Relaxed structures: Fm-3m Pt(111) on P6/mmm NbAu2(10-10)

4 cells of Pt(111) on 2 of NbAu2(10-10), with [1-10] along [1-213]; the film is strained by −1.8% and −3.5% in the plane and +3.7% along its normal. The learned potential PET-MAD placed the film on the substrate, for up to three pairs of terminations. DFT then relaxed up to 6 Å on each side of the interface, with the rest of the substrate held and the rest of the film rigid, and the same atoms of each slab alone.

The interface (Au12Nb6Pt24), relaxed in r2SCAN+rVV10:
42
Lattice="2.7335 4.6504 0 -2.7335 4.6504 0 0 0 38.4" pbc="T T F"
Au -1.356 4.651 6.988
Au 1.377 4.651 6.988
Au -1.362 2.325 8.351
Au -1.362 6.975 8.351
Nb -2.729 4.655 9.634
Nb 0.005 4.655 9.634
Au 1.366 2.326 11.025
Au 1.366 6.976 11.025
Au -1.367 4.65 12.315
Au 1.367 4.65 12.315
Nb 0.067 2.322 13.712
Nb -0.065 6.972 13.711
Au -1.365 4.638 14.979
Au 1.369 4.651 14.98
Au -1.364 6.969 16.409
Au 1.369 6.969 16.407
Nb 0.003 4.644 17.545
Nb 0.003 9.294 17.545
Pt 0.004 2.341 18.956
Pt 0.002 6.992 18.956
Pt -1.363 4.684 19.854
Pt 1.37 4.688 19.854
Pt -1.362 3.198 22.029
Pt 1.371 3.198 22.027
Pt 0.004 0.912 22.065
Pt 0.004 5.562 22.065
Pt 0.005 3.97 24.422
Pt -1.361 6.297 24.392
Pt 1.372 6.297 24.392
Pt 0.005 8.62 24.422
Pt 0.006 2.327 26.748
Pt -1.361 4.652 26.748
Pt 1.373 4.652 26.748
Pt 0.006 6.978 26.748
Pt 0.007 0.778 29.087
Pt -1.359 3.103 29.087
Pt 1.374 3.103 29.087
Pt 0.007 5.428 29.087
Pt 0.007 3.884 31.471
Pt -1.36 6.209 31.471
Pt 1.374 6.209 31.471
Pt 0.007 8.535 31.471

The strained slab of Fm-3m Pt(111) alone (Pt24), relaxed in r2SCAN+rVV10:
24
Lattice="2.7335 4.6504 0 -2.7335 4.6504 0 0 0 25.6" pbc="T T F"
Pt -0.018 2.454 6.938
Pt -1.385 4.779 6.938
Pt 1.349 4.779 6.938
Pt -0.018 7.104 6.938
Pt 0.015 0.933 9.3
Pt -1.352 3.258 9.3
Pt 1.382 3.259 9.3
Pt 0.015 5.584 9.3
Pt 0.046 3.99 11.641
Pt -1.321 6.315 11.641
Pt 1.413 6.315 11.641
Pt 0.046 8.64 11.641
Pt 0.061 2.43 13.971
Pt -1.306 4.755 13.971
Pt 1.427 4.755 13.971
Pt 0.06 7.08 13.971
Pt 0.062 0.88 16.311
Pt -1.305 3.205 16.311
Pt 1.429 3.205 16.311
Pt 0.062 5.531 16.311
Pt 0.061 3.987 18.695
Pt -1.305 6.312 18.695
Pt 1.428 6.312 18.695
Pt 0.061 8.637 18.695
